Relaxed structures from a DFT study of TaCl5 adsorbed on bare Ir(111)

They can include metastable forms and reference structures, such as a clean host or a free molecule. Learned potentials proposed many of the starting structures, and made any amorphous part.

A slab (Cl5Ir64Ta), relaxed in r2SCAN+rVV10 with the first 32 atoms held:
70
Lattice="10.8437 0 0 -5.4218 9.3909 0 0 0 28" pbc="T T F"
Ir 0 1.565 5
Ir 2.711 1.565 5
Ir 5.422 1.565 5
Ir 8.133 1.565 5
Ir -1.355 3.913 5
Ir 1.355 3.913 5
Ir 4.066 3.913 5
Ir 6.777 3.913 5
Ir -2.711 6.261 5
Ir 0 6.261 5
Ir 2.711 6.261 5
Ir 5.422 6.261 5
Ir -4.066 8.608 5
Ir -1.355 8.608 5
Ir 1.355 8.608 5
Ir 4.066 8.608 5
Ir 1.355 0.783 7.213
Ir 4.066 0.783 7.213
Ir 6.777 0.783 7.213
Ir 9.488 0.783 7.213
Ir 0 3.13 7.213
Ir 2.711 3.13 7.213
Ir 5.422 3.13 7.213
Ir 8.133 3.13 7.213
Ir -1.355 5.478 7.213
Ir 1.355 5.478 7.213
Ir 4.066 5.478 7.213
Ir 6.777 5.478 7.213
Ir -2.711 7.826 7.213
Ir 0 7.826 7.213
Ir 2.711 7.826 7.213
Ir 5.422 7.826 7.213
Ir 2.707 0.002 9.447
Ir 5.419 0.002 9.38
Ir -1.355 2.347 9.374
Ir 1.365 2.335 9.389
Ir 4.067 2.325 9.44
Ir 6.761 2.335 9.408
Ir -2.708 4.716 9.408
Ir 0.002 4.698 9.384
Ir 2.72 4.684 9.38
Ir 5.428 4.692 9.381
Ir -1.358 7.045 9.38
Ir 1.358 7.042 9.376
Ir 4.081 7.041 9.38
Ir -4.047 7.054 9.44
Ir -5.406 9.389 9.389
Ir 2.709 9.388 9.383
Ir -0.042 1.59 11.534
Ir 1.349 3.939 11.542
Ir 0.033 6.256 11.544
Ir 1.376 8.582 11.543
Ir 4.04 8.601 11.542
Ir 5.462 1.561 11.631
Ir 8.15 1.57 11.55
Ir -1.351 3.896 11.55
Ir 4.069 3.946 11.554
Ir 6.774 3.915 11.553
Ir -2.687 6.228 11.631
Ir 5.394 6.241 11.554
Ir 2.718 6.256 11.552
Ir -1.303 8.578 11.587
Ir 2.691 1.605 11.693
Ir -4.111 8.606 11.693
Ta -2.231 9.114 13.855
Cl 5.364 1.062 13.985
Cl -2.304 6.562 13.985
Cl 2.379 2.017 14.065
Cl -4.624 8.669 14.064
Cl -1.7 8.807 16.104

A slab (Cl5Ir64Ta), relaxed in r2SCAN+rVV10 with the first 32 atoms held:
70
Lattice="10.8437 0 0 -5.4218 9.3909 0 0 0 28" pbc="T T F"
Ir 0 1.565 5
Ir 2.711 1.565 5
Ir 5.422 1.565 5
Ir 8.133 1.565 5
Ir -1.355 3.913 5
Ir 1.355 3.913 5
Ir 4.066 3.913 5
Ir 6.777 3.913 5
Ir -2.711 6.261 5
Ir 0 6.261 5
Ir 2.711 6.261 5
Ir 5.422 6.261 5
Ir -4.066 8.608 5
Ir -1.355 8.608 5
Ir 1.355 8.608 5
Ir 4.066 8.608 5
Ir 1.355 0.783 7.213
Ir 4.066 0.783 7.213
Ir 6.777 0.783 7.213
Ir 9.488 0.783 7.213
Ir 0 3.13 7.213
Ir 2.711 3.13 7.213
Ir 5.422 3.13 7.213
Ir 8.133 3.13 7.213
Ir -1.355 5.478 7.213
Ir 1.355 5.478 7.213
Ir 4.066 5.478 7.213
Ir 6.777 5.478 7.213
Ir -2.711 7.826 7.213
Ir 0 7.826 7.213
Ir 2.711 7.826 7.213
Ir 5.422 7.826 7.213
Ir -1.341 2.349 9.377
Ir 1.387 2.333 9.423
Ir 4.066 2.337 9.401
Ir 6.779 2.341 9.378
Ir -2.696 4.717 9.416
Ir 0.009 4.697 9.4
Ir 2.71 4.693 9.384
Ir 5.429 4.691 9.379
Ir -4.055 7.034 9.392
Ir -1.344 7.035 9.431
Ir 1.345 7.047 9.446
Ir 4.063 7.038 9.384
Ir -5.411 9.385 9.38
Ir -2.713 9.384 9.368
Ir 0.008 9.384 9.381
Ir 2.701 9.382 9.399
Ir 5.449 1.6 11.534
Ir 8.155 1.583 11.544
Ir 5.4 6.242 11.548
Ir -4.109 8.622 11.527
Ir -0.012 1.56 11.561
Ir -1.354 3.878 11.553
Ir 1.377 3.894 11.556
Ir 4.074 3.916 11.556
Ir 6.778 3.9 11.551
Ir -2.745 6.233 11.649
Ir 2.752 6.241 11.558
Ir -1.369 8.628 11.559
Ir 1.39 8.633 11.632
Ir 4.082 8.605 11.554
Ir 2.732 1.526 11.654
Ir 0.039 6.216 11.702
Ta -1.028 7.97 13.914
Cl 3.114 0.845 14.002
Cl 0.17 5.884 14.109
Cl -3.004 6.576 14.067
Cl 1.191 8.965 14.05
Cl -1.192 8.329 16.23

A slab (Cl5Ir64Ta), relaxed in rev-vdW-DF2 with the first 32 atoms held:
70
Lattice="10.9141 0 0 -5.4571 9.4519 0 0 0 28.182" pbc="T T F"
Ir 0 1.575 5.033
Ir 2.729 1.575 5.033
Ir 5.457 1.575 5.033
Ir 8.186 1.575 5.033
Ir -1.364 3.938 5.033
Ir 1.364 3.938 5.033
Ir 4.092 3.938 5.033
Ir 6.821 3.938 5.033
Ir -2.729 6.302 5.033
Ir 0 6.302 5.033
Ir 2.729 6.302 5.033
Ir 5.457 6.302 5.033
Ir -4.092 8.664 5.033
Ir -1.364 8.664 5.033
Ir 1.364 8.664 5.033
Ir 4.092 8.664 5.033
Ir 1.364 0.788 7.26
Ir 4.092 0.788 7.26
Ir 6.821 0.788 7.26
Ir 9.55 0.788 7.26
Ir 0 3.15 7.26
Ir 2.729 3.15 7.26
Ir 5.457 3.15 7.26
Ir 8.186 3.15 7.26
Ir -1.364 5.514 7.26
Ir 1.364 5.514 7.26
Ir 4.092 5.514 7.26
Ir 6.821 5.514 7.26
Ir -2.729 7.877 7.26
Ir 0 7.877 7.26
Ir 2.729 7.877 7.26
Ir 5.457 7.877 7.26
Ir 5.454 0.002 9.441
Ir -1.365 2.363 9.435
Ir 0.001 4.729 9.444
Ir 2.736 4.715 9.441
Ir 5.462 4.723 9.443
Ir -1.368 7.091 9.441
Ir 1.366 7.088 9.436
Ir 4.106 7.087 9.441
Ir 2.727 9.45 9.444
Ir 2.723 0.003 9.507
Ir 4.092 2.341 9.502
Ir 1.374 2.352 9.45
Ir 6.804 2.351 9.469
Ir -2.727 4.747 9.469
Ir -4.074 7.101 9.501
Ir -5.443 9.449 9.45
Ir -0.043 1.6 11.609
Ir 8.203 1.58 11.626
Ir -1.36 3.922 11.626
Ir 6.818 3.94 11.629
Ir 1.357 3.965 11.618
Ir 4.095 3.973 11.63
Ir 0.033 6.296 11.619
Ir 2.734 6.298 11.628
Ir 5.429 6.282 11.63
Ir 1.385 8.638 11.619
Ir 4.066 8.657 11.617
Ir 5.495 1.571 11.703
Ir -2.706 6.271 11.703
Ir -1.311 8.634 11.66
Ir 2.708 1.615 11.765
Ir -4.137 8.662 11.765
Ta -2.257 9.179 13.94
Cl 5.376 1.069 14.068
Cl -2.33 6.624 14.068
Cl 2.383 2.027 14.154
Cl -4.657 8.736 14.154
Cl -1.707 8.862 16.193

A slab (Cl5Ir64Ta), relaxed in vdW-DF2 with the first 32 atoms held:
70
Lattice="11.2731 0 0 -5.6365 9.7628 0 0 0 29.1088" pbc="T T F"
Ir 0 1.627 5.198
Ir 2.818 1.627 5.198
Ir 5.637 1.627 5.198
Ir 8.455 1.627 5.198
Ir -1.409 4.068 5.198
Ir 1.409 4.068 5.198
Ir 4.227 4.068 5.198
Ir 7.045 4.068 5.198
Ir -2.818 6.509 5.198
Ir 0 6.509 5.198
Ir 2.818 6.509 5.198
Ir 5.637 6.509 5.198
Ir -4.227 8.949 5.198
Ir -1.409 8.949 5.198
Ir 1.409 8.949 5.198
Ir 4.227 8.949 5.198
Ir 1.409 0.814 7.499
Ir 4.227 0.814 7.499
Ir 7.045 0.814 7.499
Ir 9.864 0.814 7.499
Ir 0 3.254 7.499
Ir 2.818 3.254 7.499
Ir 5.637 3.254 7.499
Ir 8.455 3.254 7.499
Ir -1.409 5.695 7.499
Ir 1.409 5.695 7.499
Ir 4.227 5.695 7.499
Ir 7.045 5.695 7.499
Ir -2.818 8.136 7.499
Ir 0 8.136 7.499
Ir 2.818 8.136 7.499
Ir 5.637 8.136 7.499
Ir 9.859 2.444 9.735
Ir -0.004 4.891 9.747
Ir 2.823 4.871 9.742
Ir 5.639 4.88 9.745
Ir 1.406 7.324 9.738
Ir 4.239 7.323 9.742
Ir 2.808 9.762 9.747
Ir 2.812 0.004 9.827
Ir 5.622 0 9.752
Ir 1.419 2.429 9.757
Ir 4.224 2.414 9.815
Ir 7.02 2.427 9.777
Ir -2.819 4.911 9.777
Ir -4.206 7.338 9.815
Ir -1.416 7.335 9.752
Ir -5.621 9.76 9.757
Ir 8.476 1.636 11.999
Ir -0.051 1.656 11.986
Ir -1.406 4.045 11.999
Ir 1.397 4.099 11.991
Ir 4.227 4.111 12.005
Ir 7.04 4.071 12.004
Ir 0.039 6.509 11.994
Ir 2.822 6.506 12.006
Ir 5.598 6.488 12.005
Ir 1.429 8.916 11.994
Ir 4.194 8.944 11.991
Ir 5.685 1.627 12.086
Ir 2.785 1.682 12.141
Ir -2.793 6.467 12.086
Ir -1.362 8.922 12.11
Ir -4.291 8.951 12.141
Ta -2.279 9.451 14.445
Cl 5.599 1.121 14.54
Cl -2.399 6.793 14.539
Cl 2.529 2.025 14.692
Cl -4.717 9.001 14.692
Cl -1.578 9.047 16.673
